Relaxed structures: Im-3m Li(100) on I4/mmm Mn2Au(110)

5 cells of Li(100) on 3 of Mn2Au(110), with [01-1] along [1-1-1]; the film is strained by +1.2% and −2.9% in the plane and +1.5% along its normal. The learned potential PET-MAD placed the film on the substrate, for up to three pairs of terminations. DFT then relaxed up to 6 Å on each side of the interface, with the rest of the substrate held and the rest of the film rigid, and the same atoms of each slab alone.

The interface (Au15Li35Mn30), relaxed in r2SCAN+rVV10:
80
Lattice="2.3378 4.2267 0 -11.6891 4.2267 0 0 0 34.56" pbc="T T F"
Au 0 0 6.549
Mn -2.338 1.426 6.549
Mn -4.676 2.801 6.549
Mn 0 2.801 6.549
Au -7.013 4.227 6.549
Au -2.338 4.227 6.549
Mn -9.351 5.653 6.549
Mn -4.676 5.653 6.549
Mn -7.014 7.027 6.549
Mn 0 1.426 8.887
Mn -7.014 2.801 8.887
Mn -2.338 2.801 8.887
Au -9.351 4.227 8.887
Au -4.676 4.227 8.887
Au 0 4.227 8.887
Mn -7.014 5.653 8.887
Mn -2.338 5.653 8.887
Mn -9.351 7.027 8.887
Au 0 0 11.224
Mn -2.338 1.426 11.224
Mn -4.676 2.801 11.224
Mn 0 2.801 11.224
Au -7.013 4.227 11.224
Au -2.338 4.227 11.224
Mn -9.351 5.653 11.224
Mn -4.676 5.653 11.224
Mn -7.014 7.027 11.224
Au -9.363 4.229 13.539
Au -4.69 4.22 13.543
Au -0.01 4.23 13.538
Mn -0.01 1.413 13.583
Mn -7.025 2.803 13.565
Mn -2.347 2.819 13.583
Mn -7.027 5.642 13.569
Mn -2.35 5.639 13.584
Mn -9.362 7.044 13.584
Mn -2.35 1.419 15.837
Mn -0.005 2.815 15.837
Mn -4.685 5.632 15.837
Mn -9.367 5.655 15.847
Mn -7.035 7.031 15.829
Mn -4.685 2.811 15.865
Au -7.025 4.206 15.987
Au -2.358 4.238 16.046
Au -0.005 0.009 16.051
Li -1.669 2.883 18.087
Li -8.617 4.252 18.09
Li -6.396 5.565 18.053
Li 0.622 1.415 18.248
Li -6.446 2.777 18.217
Li 0.68 4.26 18.152
Li -1.654 5.605 18.212
Li -8.67 7.112 18.239
Li -4.01 4.178 18.319
Li -6.617 6.907 20.521
Li -5.938 4.341 20.717
Li -9.504 5.255 20.66
Li -1.944 2.572 20.817
Li 1.305 3.73 20.857
Li -2.879 5.737 20.852
Li 0.198 1.311 22.893
Li -7.283 3.002 22.893
Li -4.01 3.847 22.893
Li -0.737 4.692 22.893
Li -8.218 6.383 22.893
Li -1.907 2.583 24.602
Li 1.366 3.428 24.602
Li -9.388 4.274 24.602
Li -6.115 5.119 24.602
Li -2.842 5.964 24.602
Li 0.196 1.322 26.311
Li -7.284 3.012 26.311
Li -4.011 3.858 26.311
Li -0.739 4.703 26.311
Li -8.22 6.394 26.311
Li -1.91 2.592 28.185
Li 1.363 3.438 28.185
Li -9.391 4.283 28.185
Li -6.118 5.128 28.185
Li -2.845 5.974 28.185

The strained slab of Im-3m Li(100) alone (Li35), relaxed in r2SCAN+rVV10:
35
Lattice="2.3378 4.2267 0 -11.6891 4.2267 0 0 0 24" pbc="T T F"
Li -1.909 2.606 6.626
Li 1.364 3.451 6.626
Li -9.39 4.297 6.626
Li -6.117 5.142 6.626
Li -2.844 5.987 6.626
Li 0.196 1.336 8.491
Li -7.285 3.026 8.491
Li -4.012 3.872 8.491
Li -0.739 4.717 8.491
Li -8.22 6.408 8.491
Li -1.907 2.6 10.237
Li 1.366 3.446 10.237
Li -9.388 4.291 10.237
Li -6.115 5.136 10.237
Li -2.842 5.982 10.237
Li 0.198 1.329 12.001
Li -7.283 3.02 12.001
Li -4.01 3.865 12.001
Li -0.737 4.71 12.001
Li -8.218 6.401 12.001
Li -1.907 2.601 13.71
Li 1.366 3.446 13.71
Li -9.388 4.292 13.71
Li -6.115 5.137 13.71
Li -2.842 5.982 13.71
Li 0.196 1.339 15.419
Li -7.285 3.03 15.419
Li -4.012 3.876 15.419
Li -0.739 4.721 15.419
Li -8.22 6.412 15.419
Li -1.911 2.61 17.293
Li 1.363 3.456 17.293
Li -9.392 4.301 17.293
Li -6.119 5.146 17.293
Li -2.846 5.992 17.293
